Relaxed structures: Pm-3m TiRu(100) on Immm Sr2PdO3(001)

9 cells of TiRu(100) on 6 of Sr2PdO3(001), with [012] along [100]; the film is strained by +4.0% and −4.0% in the plane and +0.4% along its normal. The learned potential PET-MAD placed the film on the substrate, for up to three pairs of terminations. DFT then relaxed up to 6 Å on each side of the interface, with the rest of the substrate held and the rest of the film rigid, and the same atoms of each slab alone.

The interface (72 O, 24 Pd, 36 Ru, 48 Sr and 36 Ti atoms), relaxed in r2SCAN+rVV10:
216
Lattice="-7.0367 0 0 -3.5184 -11.9773 0 0 0 50.4" pbc="T T F"
O -8.794 -9.981 6.745
O -5.276 -9.981 6.745
O -8.794 -5.989 6.745
O -5.276 -5.989 6.745
O -5.276 -1.996 6.745
O -1.757 -1.996 6.745
Sr -7.04 -7.987 6.885
Sr -3.522 -7.987 6.885
Sr -7.04 -3.994 6.885
Sr -3.522 -3.994 6.885
Sr -3.522 -0.002 6.885
Sr -0.003 -0.002 6.885
O -8.802 -7.986 8.701
O -5.284 -7.986 8.701
O -5.284 -3.994 8.701
O -1.766 -3.994 8.701
O -5.284 -0.001 8.701
O -1.766 -0.001 8.701
Pd -8.794 -9.983 8.784
Pd -5.275 -9.983 8.784
Pd -8.794 -5.991 8.784
Pd -5.275 -5.991 8.784
Pd -5.275 -1.998 8.784
Pd -1.757 -1.998 8.784
Sr -7.039 -7.985 10.648
Sr -3.521 -7.985 10.648
Sr -7.039 -3.993 10.648
Sr -3.521 -3.993 10.648
Sr -3.521 -0.001 10.648
Sr -0.003 -0.001 10.648
O -8.795 -9.982 10.832
O -5.276 -9.982 10.832
O -8.795 -5.99 10.832
O -5.276 -5.99 10.832
O -5.276 -1.998 10.832
O -1.758 -1.998 10.832
O -7.037 -7.985 13.112
O -3.518 -7.985 13.112
O -7.037 -3.993 13.112
O -3.518 -3.993 13.112
O -3.518 0 13.112
O 0 0 13.112
Sr -8.796 -9.981 13.281
Sr -5.277 -9.981 13.281
Sr -5.277 -5.989 13.281
Sr -1.759 -5.989 13.281
Sr -5.277 -1.996 13.281
Sr -1.759 -1.996 13.281
O -7.037 -9.981 15.161
O -3.518 -9.981 15.161
Pd -7.037 -7.985 15.161
Pd -3.518 -7.985 15.161
O -7.037 -5.989 15.161
O -3.518 -5.989 15.161
Pd -7.037 -3.993 15.161
Pd -3.518 -3.993 15.161
O -7.037 -1.996 15.161
O -3.518 -1.996 15.161
Pd -3.518 0 15.161
Pd 0 0 15.161
Sr -8.796 -9.981 17.04
Sr -5.277 -9.981 17.04
Sr -5.277 -5.989 17.04
Sr -1.759 -5.989 17.04
Sr -5.277 -1.996 17.04
Sr -1.759 -1.996 17.04
O -7.037 -7.985 17.21
O -3.518 -7.985 17.21
O -7.037 -3.993 17.21
O -3.518 -3.993 17.21
O -3.518 0 17.21
O 0 0 17.21
O -8.796 -9.981 19.501
O -5.277 -9.981 19.501
O -5.277 -5.989 19.501
O -1.759 -5.989 19.501
O -5.277 -1.996 19.501
O -1.759 -1.996 19.501
Sr -7.037 -7.985 19.671
Sr -3.518 -7.985 19.671
Sr -7.037 -3.992 19.671
Sr -3.518 -3.992 19.671
Sr -3.518 0 19.671
Sr 0 0 19.671
Pd -8.796 -9.981 21.55
Pd -5.277 -9.981 21.55
O -8.796 -7.985 21.55
O -5.277 -7.985 21.55
Pd -5.277 -5.989 21.55
Pd -1.759 -5.989 21.55
O -5.277 -3.993 21.55
O -1.759 -3.993 21.55
Pd -5.277 -1.996 21.55
Pd -1.759 -1.996 21.55
O -5.277 0 21.55
O -1.759 0 21.55
Sr -7.037 -7.985 23.43
Sr -3.518 -7.985 23.43
Sr -7.037 -3.993 23.43
Sr -3.518 -3.993 23.43
Sr -3.518 0 23.43
Sr 0 0 23.43
O -8.796 -9.981 23.599
O -5.277 -9.981 23.599
O -5.277 -5.989 23.599
O -1.759 -5.989 23.599
O -5.277 -1.996 23.599
O -1.759 -1.996 23.599
O -7.025 -3.976 25.84
O -3.507 -3.991 25.835
O -3.508 -0.001 25.844
O -3.51 -7.957 25.857
O -7.028 -7.946 25.881
O -7.029 -0.029 25.859
Sr -8.803 -9.965 26.067
Sr -5.262 -9.964 26.074
Sr -8.778 -5.991 26.054
Sr -5.227 -5.993 26.075
Sr -5.301 -1.992 26.063
Sr -1.773 -1.988 26.051
Pd -7.072 -3.967 27.974
Pd -3.517 -3.936 28.049
Pd -3.599 -0.068 27.991
O -7.032 -9.97 28.09
Pd -3.407 -7.957 28.094
Pd -6.983 -7.907 28.088
Pd -0.085 -0.057 28.094
O -3.519 -9.992 28.179
O -6.708 -5.934 28.329
O -3.156 -5.944 28.25
O -7.381 -2.017 28.351
O -3.888 -1.996 28.371
Sr -8.736 -10.077 29.745
Sr -5.33 -9.887 29.744
Sr -8.57 -5.876 29.916
Sr -4.945 -5.891 29.923
Sr -2.058 -1.999 30.013
Sr -5.582 -2.154 30.078
O -5.649 -4.189 31.527
O -3.843 -1.21 31.515
O -1.756 -3.991 31.739
O -7.051 -10.03 31.8
O -3.242 -6.491 31.769
O -7.323 -1.427 31.794
Ti -2.496 -5.176 33.032
Ti -0.972 -2.792 33.038
Ti -3.832 -7.711 33.061
Ti -6.689 -0.281 33.123
Ti -5.781 -10.536 33.192
Ti -8.289 -9.516 33.187
Ti -5.314 -4.059 33.26
Ti -3.745 -1.323 33.263
Ti -6.819 -6.723 33.408
Ru -3.524 -10.007 34.613
Ru -6.238 -8.679 34.744
Ru -8.954 -7.356 34.693
Ru -3.129 -3.369 34.748
Ru -1.581 -0.686 34.713
Ru -7.831 -11.326 34.762
Ru -4.688 -6.046 34.753
Ru -7.416 -4.701 34.757
Ru -5.878 -2.021 34.756
Ti -5.648 -10.679 36.294
Ti -8.418 -9.351 36.294
Ti -4.086 -8.038 36.257
Ti -2.539 -5.352 36.274
Ti -5.27 -4.019 36.345
Ti -0.984 -2.688 36.276
Ti -3.713 -1.365 36.334
Ti -6.459 -0.014 36.263
Ti -6.837 -6.684 36.363
Ru -7.818 -11.339 37.805
Ru -3.515 -10.011 37.784
Ru -6.246 -8.685 37.803
Ru -8.988 -7.353 37.795
Ru -4.68 -6.023 37.806
Ru -7.427 -4.686 37.812
Ru -3.12 -3.357 37.812
Ru -5.864 -2.021 37.807
Ru -1.56 -0.692 37.8
Ti -5.665 -10.676 39.382
Ti -8.401 -9.346 39.382
Ti -4.101 -8.015 39.382
Ti -6.838 -6.684 39.382
Ti -2.538 -5.353 39.382
Ti -5.274 -4.022 39.382
Ti -0.974 -2.692 39.382
Ti -3.71 -1.361 39.382
Ti -6.447 -0.03 39.382
Ru -7.812 -11.342 40.846
Ru -3.512 -10.011 40.846
Ru -6.248 -8.681 40.846
Ru -8.985 -7.35 40.846
Ru -4.684 -6.019 40.846
Ru -7.421 -4.688 40.846
Ru -3.121 -3.357 40.846
Ru -5.857 -2.026 40.846
Ru -1.557 -0.696 40.846
Ti -5.662 -10.679 42.495
Ti -8.399 -9.348 42.495
Ti -4.099 -8.017 42.495
Ti -6.835 -6.686 42.495
Ti -2.535 -5.356 42.495
Ti -5.271 -4.025 42.495
Ti -0.971 -2.694 42.495
Ti -3.708 -1.363 42.495
Ti -6.444 -0.032 42.495
Ru -7.813 -11.343 43.735
Ru -3.513 -10.012 43.735
Ru -6.249 -8.682 43.735
Ru -8.986 -7.351 43.735
Ru -4.685 -6.02 43.735
Ru -7.422 -4.689 43.735
Ru -3.122 -3.358 43.735
Ru -5.858 -2.027 43.735
Ru -1.558 -0.697 43.735

The strained slab of Pm-3m TiRu(100) alone (36 Ru and 36 Ti atoms), relaxed in r2SCAN+rVV10:
72
Lattice="-7.0367 0 0 -3.5184 -11.9773 0 0 0 24" pbc="T T F"
Ti -9.946 -11.966 6.781
Ti -5.647 -10.637 6.781
Ti -8.382 -9.305 6.781
Ti -4.083 -7.977 6.781
Ti -6.82 -6.643 6.782
Ti -2.52 -5.314 6.781
Ti -5.255 -3.982 6.782
Ti -0.954 -2.651 6.781
Ti -3.691 -1.321 6.782
Ru -7.793 -11.3 8.184
Ru -3.492 -9.969 8.185
Ru -6.229 -8.639 8.184
Ru -8.966 -7.308 8.184
Ru -4.665 -5.977 8.184
Ru -7.402 -4.646 8.184
Ru -3.102 -3.315 8.184
Ru -5.838 -1.985 8.184
Ru -1.538 -0.654 8.184
Ti -9.944 -11.965 9.798
Ti -5.644 -10.635 9.798
Ti -8.38 -9.303 9.798
Ti -4.08 -7.973 9.798
Ti -6.816 -6.642 9.799
Ti -2.517 -5.311 9.798
Ti -5.253 -3.98 9.798
Ti -0.953 -2.649 9.798
Ti -3.69 -1.319 9.798
Ru -7.795 -11.3 11.282
Ru -3.494 -9.97 11.283
Ru -6.231 -8.639 11.283
Ru -8.967 -7.308 11.283
Ru -4.667 -5.977 11.282
Ru -7.404 -4.646 11.282
Ru -3.103 -3.316 11.282
Ru -5.84 -1.985 11.282
Ru -1.54 -0.654 11.282
Ti -9.947 -11.966 12.868
Ti -5.647 -10.635 12.868
Ti -8.383 -9.304 12.868
Ti -4.083 -7.974 12.868
Ti -6.82 -6.643 12.868
Ti -2.519 -5.312 12.868
Ti -5.256 -3.981 12.868
Ti -0.956 -2.65 12.868
Ti -3.692 -1.32 12.868
Ru -7.794 -11.301 14.332
Ru -3.493 -9.97 14.332
Ru -6.23 -8.639 14.332
Ru -8.966 -7.309 14.332
Ru -4.666 -5.978 14.332
Ru -7.403 -4.647 14.332
Ru -3.103 -3.316 14.332
Ru -5.839 -1.985 14.332
Ru -1.539 -0.654 14.332
Ti -9.944 -11.969 15.982
Ti -5.644 -10.638 15.982
Ti -8.381 -9.307 15.982
Ti -4.08 -7.976 15.982
Ti -6.817 -6.645 15.982
Ti -2.517 -5.314 15.982
Ti -5.253 -3.984 15.982
Ti -0.953 -2.653 15.982
Ti -3.689 -1.322 15.982
Ru -7.795 -11.302 17.221
Ru -3.494 -9.971 17.221
Ru -6.231 -8.64 17.221
Ru -8.967 -7.31 17.221
Ru -4.667 -5.979 17.221
Ru -7.404 -4.648 17.221
Ru -3.103 -3.317 17.221
Ru -5.84 -1.986 17.221
Ru -1.54 -0.655 17.221

The interface (72 O, 24 Pd, 36 Ru, 48 Sr and 36 Ti atoms), relaxed in r2SCAN+rVV10:
216
Lattice="-7.0367 0 0 -3.5184 -11.9773 0 0 0 50.4" pbc="T T F"
O -8.794 -9.981 7.253
O -5.276 -9.981 7.253
O -8.794 -5.989 7.253
O -5.276 -5.989 7.253
O -5.276 -1.996 7.253
O -1.757 -1.996 7.253
Sr -7.04 -7.987 7.392
Sr -3.522 -7.987 7.392
Sr -7.04 -3.994 7.392
Sr -3.522 -3.994 7.392
Sr -3.522 -0.002 7.392
Sr -0.003 -0.002 7.392
O -8.802 -7.986 9.209
O -5.284 -7.986 9.209
O -5.284 -3.994 9.209
O -1.766 -3.994 9.209
O -5.284 -0.001 9.209
O -1.766 -0.001 9.209
Pd -8.794 -9.983 9.291
Pd -5.275 -9.983 9.291
Pd -8.794 -5.991 9.291
Pd -5.275 -5.991 9.291
Pd -5.275 -1.998 9.291
Pd -1.757 -1.998 9.291
Sr -7.039 -7.985 11.155
Sr -3.521 -7.985 11.155
Sr -7.039 -3.993 11.155
Sr -3.521 -3.993 11.155
Sr -3.521 -0.001 11.155
Sr -0.003 -0.001 11.155
O -8.795 -9.982 11.34
O -5.276 -9.982 11.34
O -8.795 -5.99 11.34
O -5.276 -5.99 11.34
O -5.276 -1.998 11.34
O -1.758 -1.998 11.34
O -7.037 -7.985 13.619
O -3.518 -7.985 13.619
O -7.037 -3.993 13.619
O -3.518 -3.993 13.619
O -3.518 0 13.619
O 0 0 13.619
Sr -8.796 -9.981 13.789
Sr -5.277 -9.981 13.789
Sr -5.277 -5.989 13.789
Sr -1.759 -5.989 13.789
Sr -5.277 -1.996 13.789
Sr -1.759 -1.996 13.789
O -7.037 -9.981 15.668
O -3.518 -9.981 15.668
Pd -7.037 -7.985 15.668
Pd -3.518 -7.985 15.668
O -7.037 -5.989 15.668
O -3.518 -5.989 15.668
Pd -7.037 -3.993 15.668
Pd -3.518 -3.993 15.668
O -7.037 -1.996 15.668
O -3.518 -1.996 15.668
Pd -3.518 0 15.668
Pd 0 0 15.668
Sr -8.796 -9.981 17.547
Sr -5.277 -9.981 17.547
Sr -5.277 -5.989 17.547
Sr -1.759 -5.989 17.547
Sr -5.277 -1.996 17.547
Sr -1.759 -1.996 17.547
O -7.037 -7.985 17.717
O -3.518 -7.985 17.717
O -7.037 -3.993 17.717
O -3.518 -3.993 17.717
O -3.518 0 17.717
O 0 0 17.717
O -8.796 -9.981 20.009
O -5.277 -9.981 20.009
O -5.277 -5.989 20.009
O -1.759 -5.989 20.009
O -5.277 -1.996 20.009
O -1.759 -1.996 20.009
Sr -7.037 -7.985 20.178
Sr -3.518 -7.985 20.178
Sr -7.037 -3.992 20.178
Sr -3.518 -3.992 20.178
Sr -3.518 0 20.178
Sr 0 0 20.178
Pd -8.796 -9.981 22.058
Pd -5.277 -9.981 22.058
O -8.796 -7.985 22.058
O -5.277 -7.985 22.058
Pd -5.277 -5.989 22.058
Pd -1.759 -5.989 22.058
O -5.277 -3.993 22.058
O -1.759 -3.993 22.058
Pd -5.277 -1.996 22.058
Pd -1.759 -1.996 22.058
O -5.277 0 22.058
O -1.759 0 22.058
Sr -7.037 -7.985 23.937
Sr -3.518 -7.985 23.937
Sr -7.037 -3.993 23.937
Sr -3.518 -3.993 23.937
Sr -3.518 0 23.937
Sr 0 0 23.937
O -8.796 -9.981 24.107
O -5.277 -9.981 24.107
O -5.277 -5.989 24.107
O -1.759 -5.989 24.107
O -5.277 -1.996 24.107
O -1.759 -1.996 24.107
O -7.027 -7.983 26.366
O -3.509 -7.978 26.404
O -7.036 -3.975 26.437
O -3.517 -3.998 26.431
O -3.522 0.001 26.367
O -0.007 -0.008 26.414
Sr -8.797 -9.986 26.536
Sr -5.255 -9.974 26.534
Sr -5.261 -5.966 26.553
Sr -1.759 -5.974 26.552
Sr -5.292 -2.014 26.56
Sr -1.753 -2.006 26.556
Pd -6.992 -11.965 28.398
O -7.008 -9.98 28.39
O -3.496 -9.975 28.42
Pd -7.066 -7.993 28.398
O -7.001 -6.01 28.39
O -3.514 -5.967 28.445
O -3.554 -1.971 28.401
Pd -3.531 -7.968 28.47
Pd -7.08 -4.02 28.538
Pd -3.482 -3.96 28.527
O -7.03 -2.01 28.472
Pd -7.02 -0.005 28.489
Sr -5.28 -10.051 30.18
Sr -8.76 -9.896 30.176
Sr -8.771 -6.086 30.194
Sr -5.282 -6.122 30.193
Sr -1.786 -1.919 30.203
Sr -5.258 -1.825 30.208
O -6.963 -11.944 30.525
O -7.089 -8.013 30.528
O -3.589 -7.95 30.627
O -6.937 -0.007 30.669
O -7.207 -4.241 30.806
O -3.381 -3.769 30.797
Ru -1.787 -4.016 32.453
Ru -7.549 -8.009 32.612
Ru -3.056 -0.037 32.616
Ru -3.41 -6.913 32.66
Ru -6.316 -5.121 32.677
Ru -4.312 -2.949 32.675
Ru -7.217 -1.186 32.687
Ru -9.351 -10.811 32.788
Ru -4.853 -9.287 32.831
Ti -8.305 -6.033 33.948
Ti -7.086 -10.028 33.967
Ti -5.573 -7.325 34.019
Ti -3.979 -4.785 34.011
Ti -6.641 -3.293 34.023
Ti -2.325 -2.042 33.952
Ti -5.045 -0.744 34.017
Ti -4.398 -11.354 34.078
Ti -2.716 -8.706 34.052
Ru -7.667 -8.02 35.624
Ru -3.365 -6.702 35.631
Ru -6.109 -5.36 35.625
Ru -1.796 -4.039 35.586
Ru -4.517 -2.718 35.625
Ru -7.265 -1.377 35.641
Ru -2.966 -0.056 35.63
Ru -9.209 -10.7 35.659
Ru -4.939 -9.351 35.667
Ti -4.334 -11.357 37.12
Ti -7.075 -10.026 37.095
Ti -2.777 -8.697 37.113
Ti -5.518 -7.358 37.104
Ti -8.251 -6.03 37.088
Ti -3.948 -4.708 37.1
Ti -6.679 -3.37 37.104
Ti -2.377 -2.048 37.09
Ti -5.11 -0.718 37.105
Ru -9.224 -10.693 38.672
Ru -4.923 -9.362 38.672
Ru -7.66 -8.031 38.672
Ru -3.36 -6.7 38.672
Ru -6.096 -5.37 38.672
Ru -1.796 -4.039 38.672
Ru -4.533 -2.708 38.672
Ru -7.269 -1.377 38.672
Ru -2.969 -0.046 38.672
Ti -4.337 -11.356 40.191
Ti -7.074 -10.025 40.191
Ti -2.773 -8.694 40.191
Ti -5.51 -7.364 40.191
Ti -8.246 -6.033 40.191
Ti -3.946 -4.702 40.191
Ti -6.683 -3.371 40.191
Ti -2.382 -2.04 40.191
Ti -5.119 -0.71 40.191
Ru -9.224 -10.695 41.775
Ru -4.923 -9.364 41.775
Ru -7.66 -8.034 41.775
Ru -3.36 -6.703 41.775
Ru -6.096 -5.372 41.775
Ru -1.796 -4.041 41.775
Ru -4.532 -2.71 41.775
Ru -7.269 -1.379 41.775
Ru -2.969 -0.049 41.775
Ti -4.331 -11.352 43.201
Ti -7.068 -10.021 43.201
Ti -2.767 -8.691 43.201
Ti -5.504 -7.36 43.201
Ti -8.24 -6.029 43.201
Ti -3.94 -4.698 43.201
Ti -6.677 -3.367 43.201
Ti -2.377 -2.037 43.201
Ti -5.113 -0.706 43.201

The strained slab of Pm-3m TiRu(100) alone (36 Ru and 36 Ti atoms), relaxed in r2SCAN+rVV10:
72
Lattice="-7.0367 0 0 -3.5184 -11.9773 0 0 0 24" pbc="T T F"
Ru -9.22 -10.685 6.755
Ru -4.92 -9.355 6.755
Ru -7.656 -8.024 6.755
Ru -3.356 -6.693 6.755
Ru -6.093 -5.362 6.755
Ru -1.793 -4.031 6.755
Ru -4.529 -2.7 6.755
Ru -7.266 -1.37 6.755
Ru -2.965 -0.039 6.755
Ti -4.333 -11.351 8.022
Ti -7.069 -10.02 8.022
Ti -2.769 -8.689 8.022
Ti -5.505 -7.359 8.022
Ti -8.242 -6.028 8.022
Ti -3.942 -4.697 8.022
Ti -6.678 -3.366 8.022
Ti -2.378 -2.035 8.022
Ti -5.114 -0.704 8.022
Ru -9.219 -10.685 9.666
Ru -4.919 -9.355 9.666
Ru -7.656 -8.024 9.666
Ru -3.355 -6.693 9.666
Ru -6.092 -5.362 9.666
Ru -1.792 -4.031 9.666
Ru -4.528 -2.7 9.666
Ru -7.265 -1.37 9.666
Ru -2.965 -0.039 9.666
Ti -4.333 -11.35 11.12
Ti -7.069 -10.02 11.12
Ti -2.769 -8.689 11.12
Ti -5.506 -7.358 11.12
Ti -8.242 -6.027 11.12
Ti -3.942 -4.696 11.12
Ti -6.678 -3.365 11.12
Ti -2.378 -2.035 11.12
Ti -5.115 -0.704 11.12
Ru -9.219 -10.685 12.696
Ru -4.919 -9.354 12.696
Ru -7.655 -8.024 12.696
Ru -3.355 -6.693 12.696
Ru -6.092 -5.362 12.696
Ru -1.792 -4.031 12.696
Ru -4.528 -2.7 12.696
Ru -7.265 -1.369 12.696
Ru -2.964 -0.039 12.696
Ti -4.332 -11.348 14.215
Ti -7.069 -10.018 14.215
Ti -2.769 -8.687 14.215
Ti -5.505 -7.356 14.215
Ti -8.242 -6.025 14.215
Ti -3.942 -4.694 14.215
Ti -6.678 -3.363 14.215
Ti -2.378 -2.033 14.215
Ti -5.114 -0.702 14.215
Ru -9.219 -10.687 15.799
Ru -4.919 -9.357 15.799
Ru -7.655 -8.026 15.799
Ru -3.355 -6.695 15.799
Ru -6.092 -5.364 15.799
Ru -1.792 -4.033 15.799
Ru -4.528 -2.703 15.799
Ru -7.265 -1.372 15.799
Ru -2.964 -0.041 15.799
Ti -4.327 -11.345 17.225
Ti -7.063 -10.014 17.225
Ti -2.763 -8.683 17.225
Ti -5.499 -7.352 17.225
Ti -8.236 -6.021 17.225
Ti -3.936 -4.691 17.225
Ti -6.672 -3.36 17.225
Ti -2.372 -2.029 17.225
Ti -5.109 -0.698 17.225
